Relaxed surfaces of Cs2Cu10Pt13Na10 (C2/m)

Miller indices refer to the conventional cell with roughly a = 8.8 Å, b = 5.3 Å, c = 28.4 Å, beta = 90.2°. A slab's termination, or an adsorbate's site, needn't be the most stable one. Unless it was free, the lattice is the bulk crystal's, which may come from another functional.

A (001) slab (2 Cs, 10 Cu, 10 Na and 13 Pt atoms), relaxed in r2SCAN:
35
Lattice="5.1379 0 0 2.3786 4.5541 0 0 0 41.8356" pbc="T T F"
Cs 5.047 3.058 8.16
Cu 1.273 0.771 10.472
Pt 3.83 0.78 10.485
Pt 2.464 3.034 10.485
Na 5.022 3.043 11.919
Cu 0.029 0.018 12.531
Na 2.541 1.54 13.05
Pt 5.09 1.552 14.602
Pt 3.732 3.794 14.602
Cu 6.283 3.807 14.596
Na 2.539 1.539 16.115
Cu 0.03 0.018 16.669
Na 5.051 3.06 17.244
Cu 1.319 0.799 18.763
Pt 3.862 0.815 18.761
Pt 2.51 3.046 18.761
Na 5.063 3.068 20.381
Pt 0.055 0.033 20.918
Na 2.563 1.553 21.455
Pt 5.116 1.575 23.075
Pt 3.764 3.806 23.075
Cu 6.307 3.821 23.073
Na 2.575 1.56 24.592
Cu 0.08 0.048 25.166
Na 5.087 3.082 25.721
Cu 1.343 0.814 27.24
Pt 3.894 0.827 27.234
Pt 2.536 3.069 27.234
Na 5.085 3.081 28.786
Cu 0.081 0.049 29.305
Na 2.604 1.578 29.917
Pt 5.162 1.587 31.351
Pt 3.796 3.841 31.351
Cu 6.353 3.849 31.363
Cs 2.579 1.563 33.675

A (001) slab with Cs2 beyond the crystal's formula (4 Cs, 10 Cu, 10 Na and 13 Pt atoms), relaxed in r2SCAN:
37
Lattice="5.1379 0 0 2.3786 4.5541 0 0 0 47.7542" pbc="T T F"
Cs 2.315 1.403 6.021
Cs 5.153 3.122 11.058
Cu 1.382 0.837 13.431
Pt 3.939 0.845 13.45
Pt 2.573 3.1 13.45
Na 5.131 3.109 14.868
Cu 0.137 0.083 15.493
Na 2.65 1.605 16.007
Pt 5.199 1.617 17.561
Pt 3.84 3.859 17.561
Cu 6.391 3.872 17.555
Na 2.648 1.605 19.073
Cu 0.139 0.084 19.628
Na 5.16 3.126 20.203
Cu 1.428 0.865 21.722
Pt 3.971 0.881 21.72
Pt 2.62 3.112 21.72
Na 5.173 3.134 23.34
Pt 0.164 0.1 23.877
Na 2.673 1.619 24.414
Pt 5.226 1.642 26.034
Pt 3.874 3.872 26.034
Cu 6.417 3.888 26.032
Na 2.685 1.627 27.552
Cu 0.19 0.115 28.126
Na 5.197 3.149 28.681
Cu 1.454 0.881 30.199
Pt 4.005 0.894 30.193
Pt 2.647 3.136 30.193
Na 5.196 3.148 31.747
Cu 0.192 0.116 32.262
Na 2.715 1.645 32.886
Pt 5.273 1.654 34.304
Pt 3.907 3.908 34.304
Cu 6.464 3.916 34.323
Cs 2.692 1.631 36.697
Cs 5.53 3.351 41.733

A (001) slab with Cs2 beyond the crystal's formula (6 Cs, 20 Cu, 20 Na and 26 Pt atoms), relaxed in r2SCAN:
72
Lattice="5.1379 0 0 0.3807 9.1082 0 0 0 47.7542" pbc="T T F"
Cs 2.652 7.879 6.053
Cs 2.776 1.431 11.06
Cs 0.385 5.997 11.06
Pt 0.194 1.456 13.447
Pt 1.56 3.711 13.444
Cu 4.141 3.719 13.43
Pt 2.952 6.01 13.447
Cu 1.761 8.273 13.433
Pt 4.318 8.265 13.449
Na 2.752 1.447 14.871
Na 0.374 6 14.871
Cu 2.897 4.472 15.491
Cu 0.519 9.026 15.493
Na 0.272 2.95 16.007
Na 3.031 7.504 16.009
Pt 1.464 0.695 17.561
Cu 4.014 0.683 17.556
Pt 2.821 2.937 17.56
Cu 1.636 5.237 17.555
Pt 4.223 5.249 17.56
Pt 0.443 7.491 17.561
Na 0.271 2.95 19.074
Na 3.03 7.504 19.074
Cu 2.899 4.47 19.628
Cu 0.521 9.024 19.629
Na 2.782 1.428 20.203
Na 0.404 5.982 20.202
Pt 0.242 1.443 21.72
Pt 1.593 3.673 21.719
Cu 4.187 3.689 21.723
Pt 3.002 5.997 21.72
Cu 1.809 8.243 21.723
Pt 4.352 8.227 21.72
Na 2.795 1.42 23.34
Na 0.416 5.974 23.34
Pt 2.924 4.454 23.877
Pt 0.545 9.009 23.877
Na 0.294 2.935 24.414
Na 3.053 7.489 24.414
Pt 1.496 0.682 26.035
Cu 4.039 0.666 26.032
Pt 2.846 2.912 26.034
Cu 1.66 5.22 26.031
Pt 4.255 5.236 26.034
Pt 0.467 7.466 26.035
Na 0.306 2.927 27.552
Na 3.065 7.481 27.552
Cu 2.948 4.439 28.126
Cu 0.57 8.993 28.126
Na 2.817 1.405 28.68
Na 0.439 5.959 28.68
Pt 0.267 1.418 30.194
Pt 1.625 3.659 30.193
Cu 4.212 3.672 30.198
Pt 3.026 5.972 30.194
Cu 1.833 8.226 30.199
Pt 4.384 8.214 30.194
Na 2.816 1.405 31.747
Na 0.438 5.959 31.745
Cu 2.95 4.437 32.261
Cu 0.572 8.992 32.263
Na 0.336 2.908 32.883
Na 3.095 7.463 32.884
Pt 1.528 0.644 34.31
Cu 4.085 0.636 34.324
Pt 2.895 2.899 34.307
Cu 1.708 5.19 34.322
Pt 4.289 5.198 34.305
Pt 0.517 7.453 34.307
Cs 0.312 2.924 36.694
Cs 3.084 7.466 36.694
Cs 0.817 5.584 41.701

A (001) slab with Cs2Cu8Na10Pt9 beyond the crystal's formula (4 Cs, 18 Cu, 20 Na and 22 Pt atoms), relaxed in r2SCAN:
64
Lattice="5.1379 0 0 2.3786 4.5541 0 0 0 70.2504" pbc="T T F"
Cs 0.358 0.217 8.761
Na 5.049 3.059 11.944
Cu 0.038 0.023 12.548
Na 2.539 1.539 13.034
Pt 5.096 1.549 14.559
Pt 3.732 3.799 14.559
Cu 6.287 3.809 14.557
Na 2.547 1.543 16.092
Cu 0.037 0.022 16.648
Na 5.055 3.063 17.209
Cu 1.324 0.802 18.737
Pt 3.867 0.818 18.737
Pt 2.515 3.049 18.737
Na 5.071 3.072 20.355
Pt 0.066 0.04 20.893
Na 2.573 1.559 21.431
Cu 6.317 3.828 23.048
Pt 5.126 1.581 23.051
Pt 3.774 3.811 23.051
Na 2.585 1.566 24.567
Cu 0.089 0.054 25.142
Na 5.096 3.087 25.696
Cu 1.352 0.819 27.215
Pt 3.904 0.832 27.209
Pt 2.545 3.075 27.209
Na 5.093 3.086 28.761
Cu 0.088 0.053 29.279
Na 2.612 1.583 29.889
Pt 5.17 1.591 31.327
Pt 3.804 3.846 31.327
Cu 6.361 3.854 31.338
Cs 2.585 1.566 33.621
Cs 5.151 3.121 36.629
Cu 1.375 0.833 38.913
Pt 3.932 0.841 38.923
Pt 2.566 3.096 38.923
Na 5.124 3.104 40.361
Cu 0.131 0.079 40.971
Na 2.642 1.601 41.489
Pt 5.191 1.612 43.041
Pt 3.832 3.854 43.041
Cu 6.383 3.868 43.035
Na 2.64 1.6 44.555
Cu 0.13 0.079 45.109
Na 5.151 3.121 45.684
Cu 1.418 0.859 47.203
Pt 3.961 0.876 47.199
Pt 2.61 3.106 47.199
Na 5.163 3.128 48.819
Pt 0.154 0.093 49.357
Na 2.665 1.615 49.896
Pt 5.221 1.638 51.513
Pt 3.869 3.869 51.513
Cu 6.412 3.885 51.513
Na 2.68 1.624 53.041
Cu 0.182 0.11 53.603
Na 5.188 3.144 54.159
Cu 1.448 0.878 55.693
Pt 4.003 0.887 55.692
Pt 2.64 3.138 55.692
Na 5.196 3.148 57.216
Cu 0.182 0.11 57.703
Na 2.687 1.628 58.307
Cs 7.378 4.47 61.489
